Relaxed structures: Pm-3m Sr3BiN(110) on Cmc21 BaMgF4(010)

2 cells of Sr3BiN(110) on 3 of BaMgF4(010), with [1-10] along [10-1]; the film is strained by −3.4% and −4.2% in the plane and +2.0% along its normal. The learned potential PET-MAD placed the film on the substrate, for up to three pairs of terminations. DFT then relaxed up to 6 Å on each side of the interface, with the rest of the substrate held and the rest of the film rigid, and the same atoms of each slab alone.

The interface (18 Ba, 12 Bi, 72 F, 18 Mg, 12 N and 36 Sr atoms), relaxed in r2SCAN+rVV10:
168
Lattice="4.1085 5.7646 0 -8.217 5.7646 0 0 0 57.6" pbc="T T F"
F -2.054 4.315 7.122
F 2.054 4.315 7.122
F -2.054 10.079 7.122
F -6.163 7.196 7.498
F -2.054 7.196 7.498
F 2.054 7.196 7.498
Ba -4.111 2.891 7.987
Ba -0.003 2.891 7.987
Ba -4.111 8.656 7.987
Mg -6.162 5.606 8.563
Mg -2.054 5.606 8.563
Mg 2.055 5.606 8.563
F -4.109 5.572 8.734
F 0 5.572 8.734
F -4.109 11.337 8.734
F -2.055 3.886 9.644
F 2.054 3.886 9.644
F -2.055 9.651 9.644
F -6.163 6.726 10.196
F -2.054 6.726 10.196
F 2.054 6.726 10.196
F 0.001 2.664 11.025
F -4.108 8.429 11.025
F 0.001 8.429 11.025
Mg -2.053 2.69 11.167
Mg -6.161 8.455 11.167
Mg -2.053 8.455 11.167
Ba -4.109 5.752 11.995
Ba 0 5.752 11.995
Ba -4.109 11.516 11.995
F -2.054 4.199 12.354
F 2.054 4.199 12.354
F -2.054 9.963 12.354
F -2.054 1.515 12.722
F -6.163 7.279 12.722
F -2.054 7.279 12.722
F -4.108 4.397 14.244
F 0 4.397 14.244
F -4.109 10.162 14.244
F 0 1.317 14.612
F -4.108 7.081 14.612
F 0 7.081 14.612
Ba -2.054 2.869 14.971
Ba -6.163 8.634 14.971
Ba -2.054 8.634 14.971
Mg -4.109 5.569 15.797
Mg 0 5.569 15.797
Mg -4.109 11.334 15.797
F -6.163 5.54 15.921
F -2.054 5.54 15.921
F 2.054 5.54 15.921
F -4.109 3.819 16.727
F 0 3.819 16.727
F -4.109 9.584 16.727
F 0 0.937 17.362
F -4.108 6.702 17.362
F 0 6.702 17.362
F -2.054 2.657 18.167
F -6.163 8.422 18.167
F -2.054 8.422 18.167
Mg 0 2.687 18.291
Mg -4.108 8.452 18.291
Mg 0 8.452 18.291
Ba -6.163 5.752 19.118
Ba -2.054 5.752 19.118
Ba 2.054 5.752 19.118
F -4.108 4.199 19.476
F 0 4.199 19.476
F -4.108 9.963 19.476
F 0 1.515 19.844
F -4.108 7.279 19.844
F 0 7.279 19.844
F -6.163 4.397 21.366
F -2.054 4.397 21.366
F 2.054 4.397 21.366
F -6.163 7.081 21.735
F -2.054 7.081 21.735
F 2.054 7.081 21.735
Ba -0.004 2.856 22.112
Ba -4.095 8.611 22.12
Ba -0.016 8.614 22.133
F -4.126 5.524 22.883
Mg -6.115 5.586 22.943
Mg -2.146 5.564 22.899
Mg 2.074 5.578 22.901
F -0.003 5.56 23.014
F -4.104 11.281 23.06
F -2.086 9.633 23.92
F -1.97 3.876 23.962
F 1.97 3.951 24.042
F -2.084 6.801 24.346
F -6.217 6.838 24.45
F 2.108 6.8 24.39
F -0.033 8.278 25.285
Mg -2.086 8.396 25.443
F -4.124 8.635 25.409
F 0 2.666 25.495
Mg -2.147 2.664 25.561
Mg -6.103 8.442 25.609
Ba -0.128 5.533 25.73
Ba -4.027 11.453 25.986
F -2.078 4.192 26.716
F 2.038 4.251 26.815
F -2.096 9.839 26.754
F 1.948 6.986 26.879
F -2.054 7.077 26.924
F -6.124 7.221 27.145
Ba -4.13 5.438 27.791
Sr -2.4 8.475 28.868
Sr 1.702 5.718 28.963
Sr -6.084 8.036 29.619
N -3.689 6.738 29.948
N 0.568 4.053 30.343
Sr -1.618 5.15 30.433
Bi -3.706 11.016 30.441
Bi 0.354 8.217 30.544
Sr -0.573 2.336 32.123
Sr -4.824 5.333 32.052
Sr -2.805 8.174 32.3
Sr 1.508 5.13 32.357
Bi -1.662 5.29 34.047
Sr 0.416 8.196 34.009
N -1.672 9.621 34.015
N 2.494 6.755 34.074
Bi -5.749 8.146 34.151
Sr -3.668 11.097 34.159
Sr -0.61 2.423 35.945
Sr -4.719 5.305 35.945
Sr 1.444 5.305 35.945
Sr -2.665 8.187 35.945
N 0.417 3.864 37.824
Sr -1.638 5.305 37.824
N -3.692 6.746 37.824
Sr -5.746 8.187 37.824
Bi 0.417 8.187 37.824
Bi -3.692 11.07 37.824
Sr -0.61 2.423 39.703
Sr -4.719 5.305 39.703
Sr 1.444 5.305 39.703
Sr -2.665 8.187 39.703
Bi -1.638 5.305 41.582
N 2.471 6.746 41.582
Bi -5.746 8.187 41.582
Sr 0.417 8.187 41.582
N -1.638 9.628 41.582
Sr -3.692 11.07 41.582
Sr -0.61 2.423 43.461
Sr -4.719 5.305 43.461
Sr 1.444 5.305 43.461
Sr -2.665 8.187 43.461
N 0.417 3.864 45.34
Sr -1.638 5.305 45.34
N -3.692 6.746 45.34
Sr -5.746 8.187 45.34
Bi 0.417 8.187 45.34
Bi -3.692 11.07 45.34
Sr -0.679 2.329 47.102
Sr -4.787 5.212 47.102
Sr 1.413 5.269 47.328
Sr -2.695 8.151 47.328
Bi -1.693 5.24 48.899
Bi -5.802 8.123 48.899
N -1.508 1.161 49.179
N -5.616 4.043 49.179
Sr 0.261 7.965 49.396
Sr -3.847 10.847 49.396
Sr -0.412 2.71 50.54
Sr -4.52 5.592 50.54

The strained slab of Pm-3m Sr3BiN(110) alone (12 Bi, 12 N and 36 Sr atoms), relaxed in r2SCAN+rVV10:
60
Lattice="4.1085 5.7646 0 -8.217 5.7646 0 0 0 35.84" pbc="T T F"
Sr 1.515 5.404 7.081
Sr -2.594 8.287 7.081
Sr -1.924 4.891 8.346
Sr -6.031 7.774 8.349
N 0.417 3.853 8.469
N -3.691 6.736 8.468
Bi 0.207 7.898 8.708
Bi -3.901 10.781 8.709
Sr -0.801 2.155 10.309
Sr -4.909 5.037 10.309
Sr 1.233 5 10.531
Sr -2.874 7.881 10.531
Bi -1.807 5.055 12.281
N 2.336 6.548 12.269
Bi -5.916 7.937 12.28
Sr 0.275 7.98 12.294
N -1.772 9.431 12.269
Sr -3.834 10.862 12.292
Sr -0.754 2.21 14.152
Sr -4.862 5.092 14.152
Sr 1.3 5.092 14.152
Sr -2.808 7.975 14.152
N 0.273 3.651 16.031
Sr -1.781 5.092 16.031
N -3.835 6.534 16.031
Sr -5.889 7.975 16.031
Bi 0.273 7.975 16.031
Bi -3.835 10.857 16.031
Sr -0.754 2.21 17.91
Sr -4.862 5.092 17.91
Sr 1.3 5.092 17.91
Sr -2.808 7.975 17.91
Bi -1.781 5.092 19.789
N 2.328 6.534 19.789
Bi -5.889 7.975 19.789
Sr 0.273 7.975 19.789
N -1.781 9.416 19.789
Sr -3.835 10.857 19.789
Sr -0.754 2.21 21.668
Sr -4.862 5.092 21.668
Sr 1.3 5.092 21.668
Sr -2.808 7.975 21.668
N 0.273 3.651 23.547
Sr -1.781 5.092 23.547
N -3.835 6.534 23.547
Sr -5.889 7.975 23.547
Bi 0.273 7.975 23.547
Bi -3.835 10.857 23.547
Sr -0.822 2.117 25.31
Sr -4.931 4.999 25.31
Sr 1.27 5.056 25.536
Sr -2.838 7.939 25.536
Bi -1.836 5.028 27.107
Bi -5.945 7.91 27.107
N 2.457 6.713 27.387
N -1.651 9.595 27.387
Sr 0.118 7.752 27.604
Sr -3.99 10.635 27.604
Sr -0.555 2.497 28.747
Sr -4.664 5.379 28.747
